Relaxed structures from a DFT study of the aqueous equilibrium [TaF5(H2O)2] + F⁻ ⇌ [TaF6]⁻ + 2 H2O

They can include metastable forms and fragments. Learned potentials proposed many of the starting structures.

A dissolved species (5 F, 2 H, 1 O and 1 Ta atoms, singlet), relaxed in B3LYP-D4 in a continuum of water:
9
pbc="F F F"
Ta -0.139 0.593 0.362
F -1.498 -0.316 1.353
F -1.349 0.811 -1.092
F -0.485 2.175 1.331
F 1.218 1.5 -0.636
F 1.197 -0.176 1.481
O 0.262 -1.225 -0.727
H -0.157 -1.487 -1.566
H 0.952 -1.875 -0.505

A dissolved species (5 F, 4 H, 2 O and 1 Ta atoms, singlet), relaxed in B3LYP-D4 in a continuum of water:
12
pbc="F F F"
Ta -0.738 -0.508 0.011
F 0.499 -1.098 1.393
F -1.778 -0.035 1.557
F -2.518 -1.05 -0.529
F -0.419 -2.295 -0.616
F -0.947 0.675 -1.487
O 1.273 -0.392 -1.006
O 0.034 1.485 0.721
H 1.543 0.438 -1.438
H 2.041 -0.705 -0.496
H 0.267 1.553 1.663
H 0.743 1.933 0.227

A dissolved species (5 F, 2 H, 1 O and 1 Ta atoms, singlet), relaxed in B3LYP-D4 in a continuum of water:
9
pbc="F F F"
Ta 0.371 -0.147 -0.584
F 1.024 -1.683 0.353
F 1.644 0.952 0.313
F -0.281 1.392 -1.515
F -1.261 -1.051 -0.965
F 1.368 -0.665 -2.1
O -0.786 0.388 1.159
H -1.645 -0.014 1.386
H -0.434 0.829 1.953

A dissolved species (5 F, 2 H, 1 O and 1 Ta atoms, singlet), relaxed in B3LYP-D4 in a continuum of water:
9
pbc="F F F"
Ta 0.515 -0.079 -0.481
F 0.316 -1.872 0.126
F 1.769 -0.342 -1.865
F 0.28 1.808 -0.565
F -0.9 -0.325 -1.745
F 1.935 0.172 0.777
O -0.973 0.186 1.068
H -1.456 -0.551 1.484
H -1.485 1.003 1.202

A dissolved species (5 F, 6 H, 3 O and 1 Ta atoms, singlet), relaxed in B3LYP-D4 in a continuum of water:
15
pbc="F F F"
Ta 0.579 -0.477 -0.479
F -0.896 -1.193 -1.56
F 0.672 0.576 -2.115
F 2.498 -0.451 -0.801
F 1.047 -2.35 -0.542
F 1.055 -0.349 1.4
O -0.983 -1.668 0.922
O -1.156 0.887 -0.063
O 1.308 1.727 0.035
H -1.271 -1.191 1.718
H -1.796 -1.909 0.449
H -1.144 1.456 0.725
H -2.043 0.491 -0.109
H 0.949 2.43 -0.531
H 1.181 2.023 0.952

A dissolved species with 12 outer waters (5 F, 26 H, 13 O and 1 Ta atoms, singlet), relaxed in B3LYP-D4 in a continuum of water:
45
pbc="F F F"
Ta 2.284 2.346 0.342
F 0.807 2.693 1.541
F 1.154 2.84 -1.135
F 2.91 4.139 0.587
F 3.746 2.04 -0.88
F 3.314 1.685 1.809
O 1.668 0.44 0.073
H 1.166 0.054 -0.796
H 2.069 -0.357 0.587
O -0.559 1.618 -3.105
H -1.504 1.685 -2.813
H -0.083 2.27 -2.563
O -0.095 -2.119 1.709
H -0.369 -1.194 1.909
H 0.876 -2.063 1.587
O 0.601 -0.495 -1.949
H -0.065 -1.16 -1.635
H 0.103 0.234 -2.418
O 3.39 -0.511 -2.561
H 3.611 0.318 -2.104
H 2.414 -0.57 -2.486
O -3.132 1.721 -2.191
H -3.056 1.085 -1.433
H -3.767 1.316 -2.801
O -4.72 -0.578 1.664
H -4.256 -0.263 2.48
H -5.51 -0.022 1.591
O -1.07 0.484 2.039
H -0.464 1.237 1.932
H -1.609 0.446 1.209
O 4.14 -2.478 -0.791
H 3.864 -3.329 -1.164
H 3.903 -1.803 -1.478
O -2.717 0.047 -0.105
H -2.303 -0.796 -0.402
H -3.496 -0.207 0.45
O -1.172 -2.149 -0.763
H -0.769 -2.263 0.142
H -1.447 -3.029 -1.059
O 2.638 -1.614 1.234
H 3.224 -2.011 0.527
H 3.212 -1.419 1.991
O -3.161 0.23 3.793
H -3.417 1.081 4.18
H -2.354 0.423 3.256

A dissolved species with 12 outer waters (5 F, 26 H, 13 O and 1 Ta atoms, singlet), relaxed in B3LYP-D4 in a continuum of water:
45
pbc="F F F"
Ta 0.906 2.685 1.969
F -0.755 2.316 2.874
F -0.007 3.753 0.654
F 1.159 4.221 3.088
F 2.607 3.062 1.13
F 1.821 1.525 3.195
O 0.636 1.115 0.739
H 0.159 1.13 -0.22
H 1.216 0.244 0.757
O 2.072 -0.944 0.611
H 2.953 -0.492 0.559
H 1.831 -1.2 -0.314
O -0.184 3.665 -2.222
H -0.042 3.961 -1.305
H 0.629 3.909 -2.692
O 1.473 -1.368 3.345
H 1.844 -0.509 3.607
H 1.657 -1.405 2.383
O -2.641 -3.318 -0.981
H -2.318 -2.738 -0.258
H -1.848 -3.439 -1.556
O -2.87 0.381 -0.798
H -2.476 -0.256 -0.156
H -3.359 -0.196 -1.431
O -4.154 -1.515 -2.38
H -3.633 -2.229 -1.928
H -3.857 -1.532 -3.303
O 1.086 -1.253 -1.937
H 1.76 -1.116 -2.621
H 0.559 -0.42 -1.92
O -1.514 -1.442 0.784
H -1.458 -1.165 1.736
H -0.608 -1.35 0.449
O -1.197 -0.628 3.359
H -1.169 0.342 3.311
H -0.249 -0.901 3.424
O -0.379 -3.518 -2.567
H -0.604 -3.459 -3.508
H 0.131 -2.694 -2.376
O 4.274 0.655 0.662
H 4.83 0.711 -0.13
H 3.845 1.527 0.729
O -0.407 1.056 -1.506
H -0.338 1.967 -1.893
H -1.379 0.861 -1.363

A dissolved species with 12 outer waters (5 F, 28 H, 14 O and 1 Ta atoms, singlet), relaxed in B3LYP-D4 in a continuum of water:
48
pbc="F F F"
Ta -1.186 -1.591 -0.314
F 0.416 -2.441 0.382
F -2.705 -1.535 0.911
F -1.801 -3.429 -0.307
F -1.073 -2.067 -2.204
F -2.186 -0.125 -1.08
O 0.447 -0.344 -1.093
O -0.667 -0.211 1.301
H 0.165 0.527 -1.505
H 1.26 -0.129 -0.538
H -1.053 -0.403 2.267
H 0.276 -0.019 1.44
O 1.355 -0.31 -5.348
H 1.778 0.548 -5.505
H 0.47 -0.093 -4.958
O -0.362 1.988 -2.059
H -0.827 2.29 -1.241
H 0.348 2.628 -2.217
O 4.321 -0.658 -1.603
H 4.809 0.019 -2.095
H 3.615 -0.98 -2.225
O 2.26 -1.459 2.409
H 1.599 -2.013 1.959
H 2.493 -0.796 1.72
O -3.396 1.21 4.07
H -3.645 1.237 3.112
H -3.097 2.108 4.279
O -1.572 2.382 0.398
H -1.174 1.568 0.77
H -1.249 3.104 0.959
O 2.207 -1.581 -3.039
H 1.51 -1.265 -2.432
H 1.997 -1.135 -3.894
O 1.081 -0.403 4.654
H 1.388 0.51 4.757
H 1.543 -0.741 3.844
O -1.436 -0.637 3.64
H -2.08 0.067 3.909
H -0.592 -0.481 4.135
O -3.941 1.079 1.378
H -3.626 0.176 1.187
H -3.248 1.651 0.987
O 2.623 0.251 0.266
H 3.337 -0.008 -0.382
H 2.719 1.206 0.408
O -1.061 0.119 -4.103
H -0.919 0.852 -3.47
H -1.12 -0.668 -3.531

A dissolved species with 12 outer waters (5 F, 28 H, 14 O and 1 Ta atoms, singlet), relaxed in B3LYP-D4 in a continuum of water:
48
pbc="F F F"
Ta -2.002 -1.342 -0.723
F -0.757 -2.729 -0.085
F -2.862 -1.968 0.908
F -3.857 -1.569 -1.262
F -1.755 -2.322 -2.378
F -2.272 0.317 -1.694
O 0.045 -0.703 -1.308
O -1.535 0.118 0.734
H 0.135 0.208 -1.727
H 0.712 -0.738 -0.561
H -1.355 -0.14 1.693
H -0.999 0.955 0.512
O 1.837 -0.739 0.683
H 1.601 -1.336 1.438
H 2.699 -1.051 0.366
O -2.156 3.939 -0.76
H -1.484 3.406 -0.278
H -3.012 3.6 -0.456
O -1.561 3.13 -3.334
H -1.831 3.477 -2.447
H -1.335 3.914 -3.855
O -0.173 2.269 0.21
H 0.589 2.237 0.848
H 0.229 2.118 -0.676
O -0.267 -4.437 1.985
H 0.268 -5.185 1.679
H -0.528 -3.959 1.172
O -0.948 -0.483 3.208
H -1.67 -0.872 3.725
H -0.24 -1.18 3.153
O 0.527 1.649 -2.373
H -0.171 2.158 -2.854
H 1.249 1.43 -3.012
O 1.529 -1.859 -3.427
H 2.171 -2.488 -3.064
H 0.968 -1.602 -2.664
O 1.912 1.831 1.864
H 1.487 1.748 2.751
H 1.975 0.912 1.52
O 0.495 1.639 4.235
H 0.986 1.327 5.01
H -0.072 0.878 3.968
O 2.437 0.67 -4.068
H 2.224 -0.275 -3.868
H 3.352 0.793 -3.773
O 1.056 -2.237 2.833
H 0.669 -3.122 2.605
H 1.693 -2.389 3.547

A dissolved species (6 F and 1 Ta atoms, charge -1, singlet), relaxed in B3LYP-D4 in a continuum of water:
7
pbc="F F F"
Ta 0 0 0
F 0.542 0.427 1.798
F 1.801 -0.539 -0.417
F -0.543 -0.428 -1.797
F -1.801 0.54 0.416
F 0.413 1.799 -0.551
F -0.412 -1.799 0.551

A dissolved species with 12 outer waters (6 F, 24 H, 12 O and 1 Ta atoms, charge -1, singlet), relaxed in B3LYP-D4 in a continuum of water:
43
pbc="F F F"
Ta 0.986 0.692 2.99
F 1.002 1.102 4.855
F 2.873 0.975 2.857
F 0.934 0.275 1.092
F -0.918 0.384 3.061
F 0.664 2.542 2.558
F 1.288 -1.176 3.36
O -2.928 2.74 -0.16
H -3.542 3.488 -0.099
H -2.017 3.128 -0.037
O 2.405 0.813 -1.363
H 2.021 0.081 -1.913
H 2.069 0.637 -0.468
O 1.075 3.101 -2.005
H 1.744 3.779 -2.181
H 1.59 2.276 -1.802
O -3.354 0.596 1.544
H -3.207 1.41 1.006
H -2.553 0.512 2.089
O 0.92 -3.956 -0.176
H 1.395 -3.833 0.678
H 0.362 -3.15 -0.274
O 1.197 -1.206 -2.764
H 0.507 -1.336 -2.073
H 1.756 -2.014 -2.686
O -0.47 -1.589 -0.582
H -0.114 -0.927 0.036
H -1.453 -1.435 -0.603
O 2.278 -3.607 2.243
H 1.972 -2.772 2.643
H 3.225 -3.468 2.084
O -0.455 3.734 0.171
H -0.031 3.339 0.952
H 0.127 3.499 -0.596
O -3.126 -1.088 -0.657
H -3.163 -0.39 -1.352
H -3.25 -0.579 0.179
O 2.609 -3.576 -2.286
H 3.498 -3.399 -1.944
H 2.056 -3.763 -1.482
O -3.059 1.102 -2.375
H -3.864 1.296 -2.878
H -3.047 1.762 -1.641

A dissolved species with 12 outer waters (6 F, 24 H, 12 O and 1 Ta atoms, charge -1, singlet), relaxed in B3LYP-D4 in a continuum of water:
43
pbc="F F F"
Ta 0.881 -0.154 -3.348
F 2.25 -0.147 -1.987
F 2.18 0.309 -4.675
F -0.514 -0.148 -4.681
F -0.43 -0.597 -1.997
F 0.557 1.72 -3.016
F 1.184 -2.018 -3.663
O -2.004 -2.373 -5.732
H -2.842 -2.026 -6.075
H -1.537 -1.588 -5.397
O 0.728 -1.518 2.227
H 1.468 -1.88 2.77
H 1.159 -0.839 1.651
O 0.088 2.352 0.941
H -0.682 1.792 0.684
H 0.137 3.004 0.205
O -2.815 3.249 -1.08
H -3.312 3.123 -1.902
H -2.634 2.338 -0.744
O 3.003 -2.254 3.633
H 3.475 -1.458 3.282
H 2.919 -2.098 4.585
O -1.996 0.832 -0.08
H -1.519 0.288 -0.732
H -2.404 0.19 0.56
O 4.129 -0.066 2.408
H 4.313 0.698 2.975
H 3.382 0.216 1.825
O -1.184 -2.93 0.871
H -1.283 -3.812 1.258
H -0.429 -2.516 1.36
O -0.151 3.965 -1.353
H 0.184 3.314 -1.994
H -1.123 3.793 -1.33
O -1.14 -0.137 3.681
H -1.228 -0.55 4.553
H -0.414 -0.639 3.23
O -2.951 -0.952 1.731
H -2.427 -0.644 2.507
H -2.443 -1.736 1.415
O 1.981 0.446 0.782
H 2.108 0.251 -0.163
H 1.336 1.205 0.819
